Relaxed structures: R-3c GaF3(01-12) on Pbca HfO2(010)

1 cell of GaF3(01-12) on 1 of HfO2(010), with [2-1-10] along [100]; the film is strained by +4.3% and +0.2% in the plane and +0.3% along its normal. The learned potential PET-MAD placed the film on the substrate, for up to three pairs of terminations. DFT then relaxed up to 6 Å on each side of the interface, with the rest of the substrate held and the rest of the film rigid, and the same atoms of each slab alone.

The interface (36 F, 12 Ga, 16 Hf and 32 O atoms), relaxed in r2SCAN+rVV10:
96
Lattice="5.037 0 0 0 5.2138 0 0 0 56" pbc="T T F"
O 2.057 3.417 7.519
O 4.573 4.408 7.522
Hf 3.691 2.945 8.527
Hf 1.172 4.876 8.526
O 2.486 1.197 9.334
O 5.004 1.41 9.335
O 0.038 3.901 9.948
O 2.557 3.921 9.947
Hf 3.79 0.232 10.782
Hf 1.271 2.375 10.783
O 0.634 0.657 11.725
O 3.152 1.951 11.727
O 0.655 3.249 12.541
O 3.173 4.573 12.541
Hf 3.807 2.79 13.482
Hf 1.288 5.031 13.482
O 5.025 1.242 14.396
O 2.506 1.365 14.396
O 2.531 3.849 14.865
O 0.012 3.972 14.865
Hf 3.749 0.183 15.779
Hf 1.23 2.424 15.779
O 1.856 0.645 16.713
O 4.375 1.962 16.713
O 1.856 3.252 17.532
O 4.375 4.569 17.532
Hf 3.749 2.79 18.466
Hf 1.23 5.031 18.466
O 2.531 1.242 19.38
O 0.012 1.365 19.38
O 5.025 3.849 19.849
O 2.506 3.972 19.849
Hf 3.807 0.183 20.762
Hf 1.288 2.424 20.762
O 0.643 0.657 21.728
O 3.183 1.971 21.678
O 0.654 3.265 22.516
O 3.152 4.561 22.504
Hf 3.808 2.823 23.436
Hf 1.276 5.009 23.475
O 2.557 1.325 24.277
O 0.009 1.31 24.408
O 2.536 3.822 24.864
O 5.021 3.993 24.866
Hf 3.719 0.273 25.72
Hf 1.248 2.339 25.773
O 2.18 0.932 26.688
O 4.745 1.545 26.97
F 1.395 3.746 27.268
F 3.625 4.828 28.397
Ga 4.578 1.34 28.841
F 2.975 2.326 28.759
Ga 2.032 3.913 29.038
F 1.079 0.281 29.256
F 0.489 2.874 29.454
F 4.068 1.088 30.68
F 2.695 3.884 30.769
F 1.12 2.085 32.078
F 0.563 4.683 32.089
Ga 4.614 1.042 32.482
Ga 2.097 3.654 32.529
F 3.069 0.017 32.943
F 3.646 2.621 32.943
F 0.207 0.866 34.263
F 1.463 3.469 34.267
F 3.076 1.74 35.594
F 3.632 4.342 35.589
Ga 4.616 0.688 36.039
Ga 2.094 3.299 36.037
F 0.55 2.261 36.485
F 1.128 4.865 36.486
F 3.981 0.499 37.809
F 2.726 3.11 37.805
F 1.114 1.372 39.131
F 0.557 3.984 39.136
Ga 4.613 0.33 39.579
Ga 2.098 2.932 39.581
F 3.646 1.895 40.028
F 3.069 4.505 40.028
F 0.207 0.14 41.348
F 1.463 2.743 41.352
F 3.076 1.015 42.679
F 3.632 3.616 42.674
Ga 2.087 2.582 43.085
Ga 4.603 5.183 43.152
F 0.571 1.531 43.559
F 1.101 4.137 43.558
F 2.764 2.451 44.819
F 4.044 5.059 44.971
F 1.015 0.85 46.318
F 0.516 3.34 46.271
Ga 2.062 2.352 46.517
Ga 4.539 4.933 46.845
F 2.947 3.846 47.122
F 3.425 1.286 47.177
F 0.099 4.785 48.475

The strained slab of R-3c GaF3(01-12) alone (36 F and 12 Ga atoms), relaxed in r2SCAN+rVV10:
48
Lattice="5.037 0 0 0 5.2138 0 0 0 34.56" pbc="T T F"
F 1.576 4.061 6.614
F 3.287 2.344 7.909
F 3.765 4.998 7.968
Ga 2.173 3.912 8.244
Ga 4.651 1.281 8.572
F 1.158 0.291 8.816
F 0.66 2.781 8.771
F 2.67 3.784 10.117
F 3.946 1.179 10.27
F 1.107 2.095 11.529
F 0.572 4.704 11.528
Ga 2.111 3.659 11.936
Ga 4.623 1.048 12.004
F 3.07 0.019 12.413
F 3.647 2.623 12.414
F 0.208 0.868 13.733
F 1.464 3.47 13.737
F 3.077 1.742 15.064
F 3.633 4.344 15.059
Ga 4.617 0.69 15.509
Ga 2.095 3.301 15.507
F 0.551 2.263 15.956
F 1.129 4.867 15.956
F 3.982 0.5 17.28
F 2.727 3.112 17.276
F 1.115 1.374 18.602
F 0.559 3.986 18.607
Ga 4.614 0.331 19.05
Ga 2.099 2.934 19.052
F 3.647 1.897 19.499
F 3.07 4.507 19.498
F 0.208 0.142 20.818
F 1.464 2.744 20.822
F 3.077 1.016 22.149
F 3.633 3.618 22.144
Ga 2.088 2.584 22.555
Ga 4.604 5.185 22.623
F 0.572 1.532 23.029
F 1.102 4.138 23.028
F 2.765 2.453 24.289
F 4.045 5.06 24.442
F 0.517 3.342 25.741
F 1.016 0.852 25.789
Ga 2.063 2.353 25.987
Ga 4.54 4.934 26.315
F 3.426 1.287 26.648
F 2.949 3.848 26.593
F 0.1 4.787 27.946
